Relaxed crystal structures

MgSb5 (P63/mcm), relaxed in r2SCAN+rVV10:
{"group": "P6_3/mcm", "cell": {"a": 7.288, "c": 7.346}, "sites": [["Mg", "2b", 0, 0, 0], ["Sb", "4d", "1/3", "2/3", 0], ["Sb", "6g", 0.3298, 0, 0.25]]}

MgSb5 (P-3m1), relaxed in r2SCAN+rVV10:
{"group": "P-3m1", "cell": {"a": 4.257, "c": 10.696}, "sites": [["Mg", "1a", 0, 0, 0], ["Sb", "2d", "1/3", "2/3", 0.1622], ["Sb", "2d", "2/3", "1/3", 0.3286], ["Sb", "1b", 0, 0, 0.5]]}

MgSb5 (C2/m), relaxed in r2SCAN+rVV10:
{"group": "C2/m", "cell": {"a": 37.231, "b": 4.437, "c": 4.701, "beta": 101.46}, "sites": [["Mg", "4i", 0.7527, 0, 0.2489], ["Sb", "4i", 0.2062, 0, 0.188], ["Sb", "4i", 0.1292, 0, 0.0359], ["Sb", "4i", 0.6259, 0, 0.6205], ["Sb", "4i", 0.547, 0, 0.4834], ["Sb", "4i", 0.0397, 0, 0.0644]]}

MgSb5 (P-3m1), relaxed in r2SCAN+rVV10:
{"group": "P-3m1", "cell": {"a": 4.377, "c": 127.105}, "sites": [["Mg", "2d", "1/3", "2/3", 0.0074], ["Sb", "2d", "2/3", "1/3", 0.0159], ["Mg", "2c", 0, 0, 0.029], ["Sb", "2d", "1/3", "2/3", 0.0421], ["Mg", "2d", "2/3", "1/3", 0.0507], ["Mg", "2d", "1/3", "2/3", 0.0654], ["Sb", "2d", "2/3", "1/3", 0.0739], ["Mg", "2c", 0, 0, 0.0873], ["Sb", "2d", "1/3", "2/3", 0.1001], ["Mg", "2d", "2/3", "1/3", 0.109], ["Sb", "2c", 0, 0, 0.1268], ["Sb", "2d", "1/3", "2/3", 0.1389], ["Sb", "2d", "2/3", "1/3", 0.1562], ["Sb", "2c", 0, 0, 0.168], ["Sb", "2d", "1/3", "2/3", 0.1855], ["Sb", "2d", "2/3", "1/3", 0.1972], ["Sb", "2c", 0, 0, 0.2149], ["Sb", "2d", "1/3", "2/3", 0.2266], ["Sb", "2d", "2/3", "1/3", 0.2442], ["Sb", "2c", 0, 0, 0.256], ["Sb", "2d", "1/3", "2/3", 0.2736], ["Sb", "2d", "2/3", "1/3", 0.2854], ["Sb", "2c", 0, 0, 0.303], ["Sb", "2d", "1/3", "2/3", 0.3148], ["Sb", "2d", "2/3", "1/3", 0.3324], ["Sb", "2c", 0, 0, 0.3441], ["Sb", "2d", "1/3", "2/3", 0.3618], ["Sb", "2d", "2/3", "1/3", 0.3735], ["Sb", "2c", 0, 0, 0.3912], ["Sb", "2d", "1/3", "2/3", 0.4029], ["Sb", "2d", "2/3", "1/3", 0.4206], ["Sb", "2c", 0, 0, 0.4324], ["Sb", "2d", "1/3", "2/3", 0.45], ["Sb", "2d", "2/3", "1/3", 0.4618], ["Sb", "2c", 0, 0, 0.4794], ["Sb", "2d", "1/3", "2/3", 0.4912]]}

MgSb5 (P-3m1), relaxed in r2SCAN+rVV10:
{"group": "P-3m1", "cell": {"a": 4.375, "c": 129.106}, "sites": [["Mg", "2d", "1/3", "2/3", 0.0072], ["Sb", "2d", "2/3", "1/3", 0.0156], ["Mg", "2c", 0, 0, 0.0286], ["Sb", "2d", "1/3", "2/3", 0.0414], ["Mg", "2d", "2/3", "1/3", 0.05], ["Mg", "2d", "1/3", "2/3", 0.0645], ["Sb", "2d", "2/3", "1/3", 0.0728], ["Mg", "2c", 0, 0, 0.0862], ["Sb", "2d", "1/3", "2/3", 0.0988], ["Mg", "2d", "2/3", "1/3", 0.1072], ["Sb", "2d", "2/3", "1/3", 0.1299], ["Sb", "2d", "1/3", "2/3", 0.1412], ["Sb", "2c", 0, 0, 0.1585], ["Sb", "2d", "2/3", "1/3", 0.17], ["Sb", "2d", "1/3", "2/3", 0.1874], ["Sb", "2c", 0, 0, 0.1989], ["Sb", "2d", "2/3", "1/3", 0.2163], ["Sb", "2d", "1/3", "2/3", 0.2278], ["Sb", "2c", 0, 0, 0.2452], ["Sb", "2d", "2/3", "1/3", 0.2567], ["Sb", "2d", "1/3", "2/3", 0.2741], ["Sb", "2c", 0, 0, 0.2857], ["Sb", "2d", "2/3", "1/3", 0.3031], ["Sb", "2d", "1/3", "2/3", 0.3146], ["Sb", "2c", 0, 0, 0.332], ["Sb", "2d", "2/3", "1/3", 0.3435], ["Sb", "2d", "1/3", "2/3", 0.361], ["Sb", "2c", 0, 0, 0.3725], ["Sb", "2d", "2/3", "1/3", 0.3899], ["Sb", "2d", "1/3", "2/3", 0.4015], ["Sb", "2c", 0, 0, 0.4189], ["Sb", "2d", "2/3", "1/3", 0.4304], ["Sb", "2d", "1/3", "2/3", 0.4479], ["Sb", "2c", 0, 0, 0.4594], ["Sb", "2d", "2/3", "1/3", 0.4769], ["Sb", "2d", "1/3", "2/3", 0.4886]]}

MgSb5 (P-3m1), relaxed in r2SCAN+rVV10:
{"group": "P-3m1", "cell": {"a": 4.386, "c": 105.028}, "sites": [["Mg", "2d", "1/3", "2/3", 0.0089], ["Sb", "2d", "2/3", "1/3", 0.0192], ["Mg", "2c", 0, 0, 0.035], ["Sb", "2d", "1/3", "2/3", 0.0509], ["Mg", "2d", "2/3", "1/3", 0.0611], ["Mg", "2d", "1/3", "2/3", 0.0789], ["Sb", "2d", "2/3", "1/3", 0.0894], ["Mg", "2c", 0, 0, 0.1043], ["Sb", "2d", "1/3", "2/3", 0.122], ["Sb", "2d", "2/3", "1/3", 0.1368], ["Sb", "2c", 0, 0, 0.1566], ["Sb", "2d", "1/3", "2/3", 0.1711], ["Sb", "2d", "2/3", "1/3", 0.1915], ["Sb", "2c", 0, 0, 0.2058], ["Sb", "2d", "1/3", "2/3", 0.2268], ["Sb", "2d", "2/3", "1/3", 0.241], ["Sb", "2c", 0, 0, 0.2622], ["Sb", "2d", "1/3", "2/3", 0.2764], ["Sb", "2d", "2/3", "1/3", 0.2977], ["Sb", "2c", 0, 0, 0.3118], ["Sb", "2d", "1/3", "2/3", 0.3331], ["Sb", "2d", "2/3", "1/3", 0.3473], ["Sb", "2c", 0, 0, 0.3686], ["Sb", "2d", "1/3", "2/3", 0.3828], ["Sb", "2d", "2/3", "1/3", 0.4042], ["Sb", "2c", 0, 0, 0.4183], ["Sb", "2d", "1/3", "2/3", 0.4397], ["Sb", "2d", "2/3", "1/3", 0.4538], ["Sb", "2c", 0, 0, 0.4752], ["Sb", "2d", "1/3", "2/3", 0.4893]]}

MgSb5 (C2/m), relaxed in r2SCAN+rVV10:
{"group": "C2/m", "cell": {"a": 22.94, "b": 4.224, "c": 7.757, "beta": 108.97}, "sites": [["Mg", "4i", 0.1234, 0, 0.1256], ["Sb", "4i", 0.7049, 0, -0.0024], ["Sb", "4i", 0.4687, 0, 0.807], ["Sb", "4i", 0.0463, 0, 0.7387], ["Sb", "4i", 0.6344, 0, 0.6175], ["Sb", "4i", 0.1992, 0, 0.496]]}

MgSb5 (C2/m), relaxed in r2SCAN+rVV10:
{"group": "C2/m", "cell": {"a": 22.783, "b": 4.265, "c": 7.907, "beta": 114.02}, "sites": [["Mg", "4i", 0.801, 0, 0.9383], ["Sb", "4i", 0.3775, 0, 0.8492], ["Sb", "4i", 0.9598, 0, 0.8002], ["Sb", "4i", 0.5482, 0, 0.6997], ["Sb", "4i", 0.1326, 0, 0.6666], ["Sb", "4i", 0.7144, 0, 0.5468]]}

MgSb5 (C2/m), relaxed in r2SCAN+rVV10:
{"group": "C2/m", "cell": {"a": 25.637, "b": 4.179, "c": 8.097, "beta": 124.79}, "sites": [["Mg", "4i", 0.3041, 0, -0.0734], ["Sb", "4i", 0.375, 0, 0.747], ["Sb", "4i", 0.9596, 0, 0.7768], ["Sb", "4i", 0.5413, 0, 0.7114], ["Sb", "4i", 0.1333, 0, 0.7409], ["Sb", "4i", 0.7109, 0, 0.6764]]}

MgSb5 (P3m1), relaxed in r2SCAN+rVV10:
{"group": "P3m1", "cell": {"a": 4.378, "c": 128.705}, "sites": [["Mg", "1b", "1/3", "2/3", 0.0072], ["Sb", "1c", "2/3", "1/3", 0.0156], ["Mg", "1a", 0, 0, 0.0286], ["Sb", "1b", "1/3", "2/3", 0.0415], ["Mg", "1c", "2/3", "1/3", 0.05], ["Mg", "1b", "1/3", "2/3", 0.0646], ["Sb", "1c", "2/3", "1/3", 0.0729], ["Mg", "1a", 0, 0, 0.0864], ["Sb", "1b", "1/3", "2/3", 0.099], ["Mg", "1c", "2/3", "1/3", 0.1073], ["Sb", "1c", "2/3", "1/3", 0.1301], ["Sb", "1b", "1/3", "2/3", 0.1414], ["Sb", "1a", 0, 0, 0.1589], ["Sb", "1c", "2/3", "1/3", 0.1704], ["Sb", "1b", "1/3", "2/3", 0.1878], ["Sb", "1a", 0, 0, 0.1994], ["Sb", "1c", "2/3", "1/3", 0.2168], ["Sb", "1b", "1/3", "2/3", 0.2283], ["Sb", "1a", 0, 0, 0.2457], ["Sb", "1c", "2/3", "1/3", 0.2573], ["Sb", "1b", "1/3", "2/3", 0.2747], ["Sb", "1a", 0, 0, 0.2863], ["Sb", "1c", "2/3", "1/3", 0.3037], ["Sb", "1b", "1/3", "2/3", 0.3153], ["Sb", "1a", 0, 0, 0.3328], ["Sb", "1c", "2/3", "1/3", 0.3443], ["Sb", "1b", "1/3", "2/3", 0.3618], ["Sb", "1a", 0, 0, 0.3734], ["Sb", "1c", "2/3", "1/3", 0.3908], ["Sb", "1b", "1/3", "2/3", 0.4024], ["Sb", "1a", 0, 0, 0.4199], ["Sb", "1c", "2/3", "1/3", 0.4314], ["Sb", "1b", "1/3", "2/3", 0.4489], ["Sb", "1a", 0, 0, 0.4605], ["Sb", "1c", "2/3", "1/3", 0.4781], ["Sb", "1b", "1/3", "2/3", 0.4897], ["Sb", "1a", 0, 0, 0.5106], ["Sb", "1b", "1/3", "2/3", 0.5222], ["Sb", "1c", "2/3", "1/3", 0.5398], ["Sb", "1a", 0, 0, 0.5513], ["Sb", "1b", "1/3", "2/3", 0.5688], ["Sb", "1c", "2/3", "1/3", 0.5804], ["Sb", "1a", 0, 0, 0.5979], ["Sb", "1b", "1/3", "2/3", 0.6095], ["Sb", "1c", "2/3", "1/3", 0.6269], ["Sb", "1a", 0, 0, 0.6385], ["Sb", "1b", "1/3", "2/3", 0.6559], ["Sb", "1c", "2/3", "1/3", 0.6675], ["Sb", "1a", 0, 0, 0.685], ["Sb", "1b", "1/3", "2/3", 0.6965], ["Sb", "1c", "2/3", "1/3", 0.714], ["Sb", "1a", 0, 0, 0.7255], ["Sb", "1b", "1/3", "2/3", 0.7429], ["Sb", "1c", "2/3", "1/3", 0.7545], ["Sb", "1a", 0, 0, 0.7719], ["Sb", "1b", "1/3", "2/3", 0.7835], ["Sb", "1c", "2/3", "1/3", 0.8009], ["Sb", "1a", 0, 0, 0.8124], ["Sb", "1b", "1/3", "2/3", 0.8298], ["Sb", "1c", "2/3", "1/3", 0.8413], ["Sb", "1a", 0, 0, 0.8587], ["Sb", "1b", "1/3", "2/3", 0.87], ["Mg", "1b", "1/3", "2/3", 0.8926], ["Sb", "1c", "2/3", "1/3", 0.9009], ["Mg", "1a", 0, 0, 0.9135], ["Sb", "1b", "1/3", "2/3", 0.927], ["Mg", "1c", "2/3", "1/3", 0.9353], ["Mg", "1b", "1/3", "2/3", 0.9498], ["Sb", "1c", "2/3", "1/3", 0.9584], ["Mg", "1a", 0, 0, 0.9712], ["Sb", "1b", "1/3", "2/3", 0.9842], ["Mg", "1c", "2/3", "1/3", 0.9927]]}

MgSb5 (P-3m1), relaxed in r2SCAN+rVV10:
{"group": "P-3m1", "cell": {"a": 4.374, "c": 64.994}, "sites": [["Mg", "2d", "1/3", "2/3", 0.0144], ["Sb", "2d", "2/3", "1/3", 0.0312], ["Mg", "2c", 0, 0, 0.0576], ["Sb", "2d", "1/3", "2/3", 0.0828], ["Mg", "2d", "2/3", "1/3", 0.0993], ["Sb", "2d", "2/3", "1/3", 0.1445], ["Sb", "2d", "1/3", "2/3", 0.1668], ["Sb", "2c", 0, 0, 0.2014], ["Sb", "2d", "2/3", "1/3", 0.2242], ["Sb", "2d", "1/3", "2/3", 0.2588], ["Sb", "2c", 0, 0, 0.2817], ["Sb", "2d", "2/3", "1/3", 0.3162], ["Sb", "2d", "1/3", "2/3", 0.3391], ["Sb", "2c", 0, 0, 0.3736], ["Sb", "2d", "2/3", "1/3", 0.3965], ["Sb", "2d", "1/3", "2/3", 0.4311], ["Sb", "2c", 0, 0, 0.454], ["Sb", "2d", "2/3", "1/3", 0.4885]]}

MgSb5 (C2/m), relaxed in r2SCAN+rVV10:
{"group": "C2/m", "cell": {"a": 8.022, "b": 4.365, "c": 40.407, "beta": 92.03}, "sites": [["Mg", "4i", 0.0385, 0, 0.0887], ["Mg", "4i", 0.3297, 0, 0.9764], ["Sb", "4i", 0.0871, 0, 0.2173], ["Sb", "4i", 0.0864, 0, 0.3457], ["Sb", "4i", 0.1823, 0, 0.4795], ["Sb", "4i", 0.1836, 0, 0.608], ["Sb", "4i", 0.2403, 0, 0.8707], ["Sb", "4i", 0.2787, 0, 0.7414], ["Sb", "4i", 0.349, 0, 0.0492], ["Sb", "4i", 0.362, 0, 0.1726], ["Sb", "4i", 0.4507, 0, 0.3047], ["Sb", "4i", 0.4519, 0, 0.4331]]}

MgSb5 (C2/m), relaxed in r2SCAN+rVV10:
{"group": "C2/m", "cell": {"a": 8.004, "b": 4.375, "c": 100.935, "beta": 92.96}, "sites": [["Mg", "4i", 0.6665, 0, 0.0095], ["Sb", "4i", 0.3473, 0, 0.0196], ["Mg", "4i", 0.0165, 0, 0.036], ["Sb", "4i", 0.6847, 0, 0.0525], ["Mg", "4i", 0.3659, 0, 0.0626], ["Mg", "4i", 0.7052, 0, 0.0815], ["Sb", "4i", 0.385, 0, 0.0918], ["Mg", "4i", 0.0786, 0, 0.1077], ["Sb", "4i", 0.8028, 0, 0.124], ["Sb", "4i", 0.4105, 0, 0.1412], ["Sb", "4i", 0.139, 0, 0.1592], ["Sb", "4i", 0.777, 0, 0.1756], ["Sb", "4i", 0.5098, 0, 0.1941], ["Sb", "4i", 0.1491, 0, 0.2106], ["Sb", "4i", 0.8824, 0, 0.2291], ["Sb", "4i", 0.5214, 0, 0.2455], ["Sb", "4i", 0.2552, 0, 0.2641], ["Sb", "4i", 0.8943, 0, 0.2806], ["Sb", "4i", 0.6281, 0, 0.2992], ["Sb", "4i", 0.2673, 0, 0.3156], ["Sb", "4i", 0.001, 0, 0.3342], ["Sb", "4i", 0.6402, 0, 0.3506], ["Sb", "4i", 0.374, 0, 0.3692], ["Sb", "4i", 0.0132, 0, 0.3856], ["Sb", "4i", 0.7471, 0, 0.4042], ["Sb", "4i", 0.3863, 0, 0.4206], ["Sb", "4i", 0.1204, 0, 0.4393], ["Sb", "4i", 0.7596, 0, 0.4557], ["Sb", "4i", 0.4937, 0, 0.4743], ["Sb", "4i", 0.1329, 0, 0.4907]]}
